Relaxed structures: R3m CsGeI3(11-20) on Pm-3m BaSnO3(110)

1 cell of CsGeI3(11-20) on 2 of BaSnO3(110), with [1-10-1] along [1-10]; the film is strained by −1.1% and −4.0% in the plane and +1.9% along its normal. The learned potential PET-MAD placed the film on the substrate, for up to three pairs of terminations. DFT then relaxed up to 6 Å on each side of the interface, with the rest of the substrate held and the rest of the film rigid, and the same atoms of each slab alone.

The interface (14 Ba, 6 Cs, 6 Ge, 18 I, 42 O and 14 Sn atoms), relaxed in r2SCAN+rVV10:
100
Lattice="0 5.8312 0 -8.2465 0 0 0 0 60.48" pbc="T T F"
O -6.184 4.471 7.216
O -2.061 4.471 7.216
Ba -8.245 5.684 8.224
Ba -4.122 5.684 8.224
O -8.245 2.621 8.368
O -4.122 2.621 8.368
Sn -6.183 2.974 8.465
Sn -2.06 2.974 8.465
O -6.185 1.304 9.663
O -2.061 1.304 9.663
O -6.188 4.23 10.036
O -2.065 4.23 10.036
O -4.124 0.017 11.295
O -0.001 0.017 11.295
Ba -4.126 2.889 11.346
Ba -0.003 2.889 11.346
Sn -6.185 5.826 11.299
Sn -2.062 5.826 11.299
O -6.185 1.458 12.768
O -2.062 1.458 12.768
O -6.185 4.373 12.768
O -2.062 4.373 12.768
Ba -4.123 0 14.226
Ba 0 0 14.226
Sn -6.185 2.916 14.226
O -4.123 2.916 14.226
Sn -2.062 2.916 14.226
O 0 2.916 14.226
O -6.185 1.458 15.684
O -2.062 1.458 15.684
O -6.185 4.373 15.684
O -2.062 4.373 15.684
Sn -6.185 0 17.141
O -4.123 0 17.141
Sn -2.062 0 17.141
O 0 0 17.141
Ba -4.123 2.916 17.141
Ba 0 2.916 17.141
O -6.185 1.458 18.599
O -2.062 1.458 18.599
O -6.185 4.373 18.599
O -2.062 4.373 18.599
Ba -4.123 0 20.057
Ba 0 0 20.057
Sn -6.185 2.916 20.057
O -4.123 2.916 20.057
Sn -2.062 2.916 20.057
O 0 2.916 20.057
O -6.185 1.458 21.515
O -2.062 1.458 21.515
O -6.185 4.373 21.515
O -2.062 4.373 21.515
Ba -0.005 2.897 22.933
O -4.122 5.827 22.941
Sn -6.17 0.006 22.977
O -0.003 0.036 22.998
Ba -4.119 2.89 22.966
Sn -2.078 5.824 22.983
O -2.059 4.243 24.268
O -6.19 4.281 24.277
O -6.115 1.34 24.583
O -2.133 1.324 24.601
O -8.228 2.629 25.799
Sn -6.193 2.991 25.814
O -4.148 2.747 25.941
Sn -2.058 2.952 25.854
Ba -0.013 5.717 25.86
Ba -4.103 5.684 26.156
O -6.301 4.42 27.148
O -1.968 4.475 27.056
I -1.822 1.451 28.628
Cs -8.056 4.303 29.665
I -4.253 4.472 30.186
Ge -4.107 1.395 30.302
I -6.664 1.47 32.143
I -2.611 1.557 32.506
Ge -0.076 1.35 34.386
Cs -4.44 4.439 34.376
I -0.39 4.432 34.374
I -2.386 1.549 36.541
I -6.506 1.553 36.46
Ge -4.199 1.35 38.636
I -4.513 4.432 38.624
Cs -0.317 4.439 38.626
I -2.383 1.553 40.71
I -6.51 1.549 40.79
Ge -0.076 1.35 42.885
Cs -4.44 4.439 42.875
I -0.39 4.432 42.873
I -2.386 1.549 45.04
I -6.506 1.553 44.96
Ge -4.199 1.35 47.135
I -4.513 4.432 47.123
Cs -0.317 4.439 47.125
I -6.62 1.5 49.225
I -2.383 1.471 49.238
Cs -4.438 4.378 51.017
Ge -7.991 1.413 51.62
I -0.311 4.458 51.579
I -5.811 1.432 53.231

The strained slab of R3m CsGeI3(11-20) alone (6 Cs, 6 Ge and 18 I atoms), relaxed in r2SCAN+rVV10:
30
Lattice="0 5.8312 0 -8.2465 0 0 0 0 38.4" pbc="T T F"
I -1.795 1.436 6.739
Ge -3.946 1.426 8.363
I -4.453 4.435 8.388
Cs -0.373 4.376 8.917
I -6.587 1.463 10.729
I -2.569 1.51 10.732
Ge -0.134 1.346 12.829
Cs -4.499 4.435 12.819
I -0.449 4.428 12.817
I -6.565 1.549 14.903
I -2.445 1.546 14.983
Ge -4.258 1.346 17.078
I -4.572 4.428 17.067
Cs -0.376 4.435 17.068
I -6.568 1.546 19.233
I -2.441 1.549 19.153
Ge -0.134 1.346 21.328
Cs -4.499 4.435 21.318
I -0.449 4.428 21.316
I -6.565 1.549 23.402
I -2.445 1.546 23.483
Ge -4.258 1.346 25.578
I -4.572 4.428 25.566
Cs -0.376 4.435 25.568
I -6.678 1.496 27.668
I -2.442 1.467 27.681
Cs -4.496 4.374 29.459
I -0.369 4.454 30.022
Ge -8.05 1.409 30.063
I -5.869 1.429 31.674
